Relaxed structures from a DFT study of CH3NHCH2CH2 adsorbed on Ni/Si-terminated NiSi(111)

They can include metastable forms and reference structures, such as a clean host or a free molecule. Learned potentials proposed many of the starting structures, and made any amorphous part.

A slab (C3H8NNi42Si48), relaxed in rev-vdW-DF2 with the first 51 atoms held:
102
Lattice="12.2077 0 0 -3.6401 9.4845 0 0 0 25" pbc="T T F"
Si 10.925 0.632 6
Si 5.643 3.794 6
Si 0.36 6.955 6
Ni 10.224 2.833 6.214
Ni 4.942 5.995 6.214
Ni -0.341 9.156 6.214
Si 5.426 0.475 6.349
Si 0.144 3.637 6.349
Si 7.069 6.798 6.349
Si 1.746 1.488 6.425
Si 8.671 4.65 6.425
Si 3.389 7.811 6.425
Ni 3.874 2.291 6.56
Ni -1.409 5.453 6.56
Ni 5.516 8.614 6.56
Si 8.455 1.331 6.774
Si 3.172 4.492 6.774
Si -2.11 7.654 6.774
Ni 6.365 2.25 7.511
Ni 1.083 5.412 7.511
Ni 8.008 8.573 7.511
Ni -0.119 1.743 7.78
Ni 6.806 4.905 7.78
Ni 1.523 8.066 7.78
Si 9.998 2.662 8.517
Si 4.716 5.824 8.517
Si -0.567 8.985 8.517
Ni 2.372 1.702 8.731
Ni 9.297 4.863 8.731
Ni 4.015 8.025 8.731
Si 6.102 0.357 8.942
Si 4.499 2.505 8.866
Si 0.82 3.518 8.942
Si -0.783 5.667 8.866
Si 7.745 6.68 8.942
Si 6.142 8.828 8.866
Ni 8.229 1.16 9.077
Ni 2.947 4.321 9.077
Ni -2.336 7.483 9.077
Si 0.603 0.2 9.291
Si 7.528 3.361 9.291
Si 2.246 6.522 9.291
Ni 10.721 1.119 10.028
Ni 5.438 4.28 10.028
Ni 0.156 7.441 10.028
Ni 4.236 0.612 10.296
Ni -1.046 3.773 10.296
Ni 5.879 6.934 10.296
Si 2.147 1.531 11.033
Si 9.072 4.692 11.033
Si 3.789 7.854 11.033
Ni 6.723 0.559 11.208
Ni 1.448 3.726 11.215
Ni 8.335 6.89 11.288
Si 8.849 1.382 11.388
Si 3.59 4.532 11.431
Si -1.715 7.657 11.42
Si 6.802 8.717 11.416
Si 5.166 2.365 11.506
Ni 7.297 3.164 11.549
Si -0.119 5.53 11.505
Ni 0.39 0.016 11.572
Ni 2.024 6.338 11.58
Si -0.316 2.239 11.79
Si 6.58 5.375 11.793
Si 1.322 8.55 11.794
Ni -0.786 9.463 12.532
Ni 4.455 6.34 12.632
Ni 9.707 3.104 12.693
Ni 4.931 8.986 12.801
Ni 3.281 2.617 12.861
Ni -2.028 5.771 12.875
Si 6.543 0.31 13.583
Si 1.268 3.478 13.608
Ni 7.431 8.831 13.591
Ni 5.717 2.554 13.749
Ni 0.42 5.715 13.729
Si 8.123 6.582 13.677
Si 7.784 3.439 13.85
Si 0.965 0.065 13.936
Ni -0.471 1.865 13.978
Si 4.156 4.412 14.03
Ni 6.312 5.122 13.99
Si 2.538 6.431 13.953
Si -1.084 7.577 14.025
Ni 1.116 8.223 13.992
Si 9.591 1.087 14.067
Si 4.185 0.928 14.266
Si -1.056 4.08 14.268
Si 5.765 7.407 14.286
H 7.963 0.797 15.914
N 8.99 0.885 15.991
C 5.316 7.815 16.11
H 4.216 7.804 16.216
H 8.861 2.967 16.375
H 6.989 9.163 16.494
C 5.896 9.125 16.641
C 9.297 2.069 16.834
H 5.7 7.006 16.754
H 10.387 2.189 16.886
H 5.692 9.221 17.721
H 8.881 1.926 17.842

A slab (C3H8NNi42Si48), relaxed in rev-vdW-DF2 with the first 51 atoms held:
102
Lattice="12.2077 0 0 -3.6401 9.4845 0 0 0 25" pbc="T T F"
Si 10.925 0.632 6
Si 5.643 3.794 6
Si 0.36 6.955 6
Ni 10.224 2.833 6.214
Ni 4.942 5.995 6.214
Ni -0.341 9.156 6.214
Si 5.426 0.475 6.349
Si 0.144 3.637 6.349
Si 7.069 6.798 6.349
Si 1.746 1.488 6.425
Si 8.671 4.65 6.425
Si 3.389 7.811 6.425
Ni 3.874 2.291 6.56
Ni -1.409 5.453 6.56
Ni 5.516 8.614 6.56
Si 8.455 1.331 6.774
Si 3.172 4.492 6.774
Si -2.11 7.654 6.774
Ni 6.365 2.25 7.511
Ni 1.083 5.412 7.511
Ni 8.008 8.573 7.511
Ni -0.119 1.743 7.78
Ni 6.806 4.905 7.78
Ni 1.523 8.066 7.78
Si 9.998 2.662 8.517
Si 4.716 5.824 8.517
Si -0.567 8.985 8.517
Ni 2.372 1.702 8.731
Ni 9.297 4.863 8.731
Ni 4.015 8.025 8.731
Si 6.102 0.357 8.942
Si 4.499 2.505 8.866
Si 0.82 3.518 8.942
Si -0.783 5.667 8.866
Si 7.745 6.68 8.942
Si 6.142 8.828 8.866
Ni 8.229 1.16 9.077
Ni 2.947 4.321 9.077
Ni -2.336 7.483 9.077
Si 0.603 0.2 9.291
Si 7.528 3.361 9.291
Si 2.246 6.522 9.291
Ni 10.721 1.119 10.028
Ni 5.438 4.28 10.028
Ni 0.156 7.441 10.028
Ni 4.236 0.612 10.296
Ni -1.046 3.773 10.296
Ni 5.879 6.934 10.296
Si 2.147 1.531 11.033
Si 9.072 4.692 11.033
Si 3.789 7.854 11.033
Ni 1.44 3.716 11.226
Ni 8.369 6.885 11.22
Ni 6.698 0.553 11.261
Si 8.851 1.342 11.416
Si 5.165 2.381 11.448
Si 3.581 4.52 11.398
Si -1.701 7.696 11.413
Si -0.121 5.53 11.467
Ni 2.02 6.307 11.533
Si 6.805 8.69 11.505
Ni 0.38 0.011 11.578
Ni 7.306 3.172 11.575
Si -0.326 2.225 11.802
Si 6.614 5.394 11.795
Si 1.301 8.523 11.871
Ni 9.764 3.143 12.544
Ni 4.495 6.312 12.529
Ni 2.825 -0.001 12.635
Ni 3.269 2.66 12.811
Ni -2.006 5.772 12.837
Ni 4.902 8.952 12.874
Si 6.506 0.353 13.633
Si 1.259 3.456 13.627
Si 8.193 6.65 13.622
Ni 5.724 2.573 13.654
Ni 0.444 5.694 13.685
Ni 7.346 8.875 13.731
Si 2.571 6.412 13.837
Si 0.897 0.11 13.945
Si 7.859 3.235 13.939
Si 9.471 1.261 14.036
Ni -0.535 1.901 14.001
Si 4.218 4.426 14.01
Ni 6.428 5.053 13.991
Si -1.085 7.545 13.96
Ni 1.138 8.274 14.152
Si 4.097 1.084 14.267
Si -1.1 4.102 14.252
Si 5.827 7.251 14.261
C 3.785 1.124 16.153
N 1.11 8.343 16.296
H 2.756 0.782 16.367
H 3.87 2.163 16.509
H 0.172 7.97 16.488
H 5.827 0.615 16.671
H 1.928 6.428 16.657
H 3.107 7.768 16.661
C 4.804 0.237 16.845
C 2.093 7.468 16.964
H 4.646 0.202 17.94
H 2.009 7.543 18.062

A slab (C3H8NNi42Si48), relaxed in rev-vdW-DF2 with the first 51 atoms held:
102
Lattice="12.2077 0 0 -3.6401 9.4845 0 0 0 25" pbc="T T F"
Si 10.925 0.632 6
Si 5.643 3.794 6
Si 0.36 6.955 6
Ni 10.224 2.833 6.214
Ni 4.942 5.995 6.214
Ni -0.341 9.156 6.214
Si 5.426 0.475 6.349
Si 0.144 3.637 6.349
Si 7.069 6.798 6.349
Si 1.746 1.488 6.425
Si 8.671 4.65 6.425
Si 3.389 7.811 6.425
Ni 3.874 2.291 6.56
Ni -1.409 5.453 6.56
Ni 5.516 8.614 6.56
Si 8.455 1.331 6.774
Si 3.172 4.492 6.774
Si -2.11 7.654 6.774
Ni 6.365 2.25 7.511
Ni 1.083 5.412 7.511
Ni 8.008 8.573 7.511
Ni -0.119 1.743 7.78
Ni 6.806 4.905 7.78
Ni 1.523 8.066 7.78
Si 9.998 2.662 8.517
Si 4.716 5.824 8.517
Si -0.567 8.985 8.517
Ni 2.372 1.702 8.731
Ni 9.297 4.863 8.731
Ni 4.015 8.025 8.731
Si 6.102 0.357 8.942
Si 4.499 2.505 8.866
Si 0.82 3.518 8.942
Si -0.783 5.667 8.866
Si 7.745 6.68 8.942
Si 6.142 8.828 8.866
Ni 8.229 1.16 9.077
Ni 2.947 4.321 9.077
Ni -2.336 7.483 9.077
Si 0.603 0.2 9.291
Si 7.528 3.361 9.291
Si 2.246 6.522 9.291
Ni 10.721 1.119 10.028
Ni 5.438 4.28 10.028
Ni 0.156 7.441 10.028
Ni 4.236 0.612 10.296
Ni -1.046 3.773 10.296
Ni 5.879 6.934 10.296
Si 2.147 1.531 11.033
Si 9.072 4.692 11.033
Si 3.789 7.854 11.033
Ni 6.73 0.565 11.214
Ni 8.368 6.883 11.195
Ni 1.409 3.73 11.29
Si 8.872 1.373 11.432
Si 3.569 4.499 11.42
Si -0.123 5.556 11.415
Si -1.716 7.707 11.387
Si 5.164 2.367 11.51
Si 6.81 8.69 11.512
Ni 0.375 0.007 11.56
Ni 7.305 3.181 11.583
Ni 2.034 6.341 11.571
Si -0.348 2.215 11.798
Si 6.603 5.39 11.791
Si 1.323 8.564 11.787
Ni 4.498 6.307 12.537
Ni 9.736 3.182 12.632
Ni -0.865 9.423 12.7
Ni -2.002 5.817 12.795
Ni 3.255 2.612 12.872
Ni 4.92 8.946 12.864
Si 8.185 6.673 13.55
Si 6.538 0.322 13.605
Ni 0.507 5.668 13.589
Ni 5.698 2.559 13.735
Si 1.199 3.422 13.677
Ni 7.36 8.898 13.756
Si 0.866 0.298 13.88
Si 2.605 6.397 13.934
Si 9.434 1.261 14.03
Ni -0.615 1.974 13.999
Si 7.819 3.277 13.961
Si 4.201 4.42 14.021
Ni 6.402 5.074 13.987
Ni 1.158 8.191 13.965
Si -0.989 7.379 14.068
Si 4.209 0.925 14.289
Si -1.159 4.256 14.3
Si 5.829 7.263 14.275
H 8.956 6.001 15.858
N -1.535 7.214 16.022
C -1.59 4.642 16.136
H -2.2 7.997 16.124
C 9.91 5.97 16.407
H 9.945 3.848 16.504
H -0.661 4.552 16.724
H 0.054 8.437 16.707
H 0.377 6.69 16.762
C -0.386 7.458 16.937
H 9.675 6.071 17.481
H -0.729 7.427 17.982

A slab (C3H8NNi42Si48), relaxed in rev-vdW-DF2 with the first 51 atoms held:
102
Lattice="12.2077 0 0 -3.6401 9.4845 0 0 0 25" pbc="T T F"
Si 10.925 0.632 6
Si 5.643 3.794 6
Si 0.36 6.955 6
Ni 10.224 2.833 6.214
Ni 4.942 5.995 6.214
Ni -0.341 9.156 6.214
Si 5.426 0.475 6.349
Si 0.144 3.637 6.349
Si 7.069 6.798 6.349
Si 1.746 1.488 6.425
Si 8.671 4.65 6.425
Si 3.389 7.811 6.425
Ni 3.874 2.291 6.56
Ni -1.409 5.453 6.56
Ni 5.516 8.614 6.56
Si 8.455 1.331 6.774
Si 3.172 4.492 6.774
Si -2.11 7.654 6.774
Ni 6.365 2.25 7.511
Ni 1.083 5.412 7.511
Ni 8.008 8.573 7.511
Ni -0.119 1.743 7.78
Ni 6.806 4.905 7.78
Ni 1.523 8.066 7.78
Si 9.998 2.662 8.517
Si 4.716 5.824 8.517
Si -0.567 8.985 8.517
Ni 2.372 1.702 8.731
Ni 9.297 4.863 8.731
Ni 4.015 8.025 8.731
Si 6.102 0.357 8.942
Si 4.499 2.505 8.866
Si 0.82 3.518 8.942
Si -0.783 5.667 8.866
Si 7.745 6.68 8.942
Si 6.142 8.828 8.866
Ni 8.229 1.16 9.077
Ni 2.947 4.321 9.077
Ni -2.336 7.483 9.077
Si 0.603 0.2 9.291
Si 7.528 3.361 9.291
Si 2.246 6.522 9.291
Ni 10.721 1.119 10.028
Ni 5.438 4.28 10.028
Ni 0.156 7.441 10.028
Ni 4.236 0.612 10.296
Ni -1.046 3.773 10.296
Ni 5.879 6.934 10.296
Si 2.147 1.531 11.033
Si 9.072 4.692 11.033
Si 3.789 7.854 11.033
Ni 6.723 0.554 11.22
Ni 8.354 6.869 11.24
Ni 1.435 3.746 11.251
Si 8.852 1.337 11.413
Si 3.583 4.512 11.419
Si -1.717 7.662 11.411
Si 5.167 2.359 11.506
Ni 7.296 3.148 11.522
Si -0.122 5.551 11.471
Si 6.798 8.69 11.482
Ni 0.384 0.007 11.583
Ni 2.017 6.334 11.589
Si -0.278 2.225 11.715
Si 6.581 5.374 11.815
Si 1.336 8.554 11.793
Ni -0.775 9.45 12.526
Ni 9.714 3.086 12.642
Ni 4.469 6.317 12.56
Ni 3.292 2.609 12.866
Ni -2.008 5.762 12.857
Ni 4.936 8.996 12.906
Si 6.56 0.325 13.639
Si 8.176 6.591 13.637
Ni 5.717 2.551 13.745
Si 1.277 3.429 13.662
Ni 0.42 5.638 13.72
Ni 7.403 8.833 13.688
Si 7.775 3.46 13.773
Ni -0.393 1.792 13.855
Si 4.171 4.411 14.039
Ni 6.329 5.133 14.043
Si 2.553 6.356 13.953
Si -1.041 7.547 14.004
Ni 1.154 8.177 13.98
Si -2.665 9.445 13.958
Si 9.605 1.196 14.14
Si -1.109 4.005 14.175
Si 5.815 7.323 14.248
Si 4.199 0.895 14.256
H 9.352 4.261 15.856
C 9.265 1.601 16.006
N 10.327 3.941 16.009
H 8.234 1.946 16.188
H 9.376 0.639 16.538
H 11.3 2.156 16.547
H -1.227 5.905 16.47
C 10.277 2.562 16.63
C -1.209 4.906 16.921
H -0.164 4.597 17.051
H 10.051 2.712 17.7
H -1.72 4.918 17.895

A slab (C3H8NNi42Si48), relaxed in rev-vdW-DF2 with the first 51 atoms held:
102
Lattice="12.2077 0 0 -3.6401 9.4845 0 0 0 25" pbc="T T F"
Si 10.925 0.632 6
Si 5.643 3.794 6
Si 0.36 6.955 6
Ni 10.224 2.833 6.214
Ni 4.942 5.995 6.214
Ni -0.341 9.156 6.214
Si 5.426 0.475 6.349
Si 0.144 3.637 6.349
Si 7.069 6.798 6.349
Si 1.746 1.488 6.425
Si 8.671 4.65 6.425
Si 3.389 7.811 6.425
Ni 3.874 2.291 6.56
Ni -1.409 5.453 6.56
Ni 5.516 8.614 6.56
Si 8.455 1.331 6.774
Si 3.172 4.492 6.774
Si -2.11 7.654 6.774
Ni 6.365 2.25 7.511
Ni 1.083 5.412 7.511
Ni 8.008 8.573 7.511
Ni -0.119 1.743 7.78
Ni 6.806 4.905 7.78
Ni 1.523 8.066 7.78
Si 9.998 2.662 8.517
Si 4.716 5.824 8.517
Si -0.567 8.985 8.517
Ni 2.372 1.702 8.731
Ni 9.297 4.863 8.731
Ni 4.015 8.025 8.731
Si 6.102 0.357 8.942
Si 4.499 2.505 8.866
Si 0.82 3.518 8.942
Si -0.783 5.667 8.866
Si 7.745 6.68 8.942
Si 6.142 8.828 8.866
Ni 8.229 1.16 9.077
Ni 2.947 4.321 9.077
Ni -2.336 7.483 9.077
Si 0.603 0.2 9.291
Si 7.528 3.361 9.291
Si 2.246 6.522 9.291
Ni 10.721 1.119 10.028
Ni 5.438 4.28 10.028
Ni 0.156 7.441 10.028
Ni 4.236 0.612 10.296
Ni -1.046 3.773 10.296
Ni 5.879 6.934 10.296
Si 2.147 1.531 11.033
Si 9.072 4.692 11.033
Si 3.789 7.854 11.033
Ni 1.44 3.717 11.226
Ni 8.369 6.886 11.222
Ni 6.698 0.553 11.259
Si 8.851 1.342 11.416
Si 5.165 2.382 11.448
Si 3.581 4.52 11.399
Si -1.702 7.7 11.408
Si -0.119 5.532 11.458
Ni 2.024 6.311 11.538
Si 6.805 8.691 11.506
Ni 0.38 0.012 11.579
Ni 7.306 3.173 11.575
Si -0.327 2.226 11.803
Si 6.613 5.394 11.795
Si 1.3 8.525 11.87
Ni 9.763 3.143 12.543
Ni 4.494 6.312 12.529
Ni 2.821 0.001 12.651
Ni 3.273 2.658 12.812
Ni -2.006 5.766 12.831
Ni 4.901 8.952 12.874
Si 6.503 0.354 13.625
Si 1.259 3.45 13.622
Si 8.194 6.652 13.622
Ni 5.721 2.576 13.657
Ni 0.449 5.686 13.667
Ni 7.345 8.876 13.734
Si 0.893 0.124 13.945
Si 7.858 3.237 13.939
Si 2.575 6.414 13.857
Si -1.083 7.531 13.939
Si 9.469 1.262 14.034
Ni -0.54 1.905 14.003
Si 4.218 4.427 14.013
Ni 6.428 5.055 13.991
Si -1.1 4.104 14.25
Ni 1.117 8.267 14.151
Si 4.104 1.081 14.279
Si 5.824 7.251 14.261
C 3.746 1.158 16.164
H 2.803 1.709 16.315
N 1.096 8.373 16.275
H -0.936 8.778 16.544
H 1.998 8.833 16.45
H 4.548 1.759 16.625
H 0.188 6.526 16.736
H 1.964 6.483 16.668
C 0.023 9.263 16.793
C 1.102 7.081 16.991
H 0.091 9.315 17.897
H 1.146 7.235 18.083
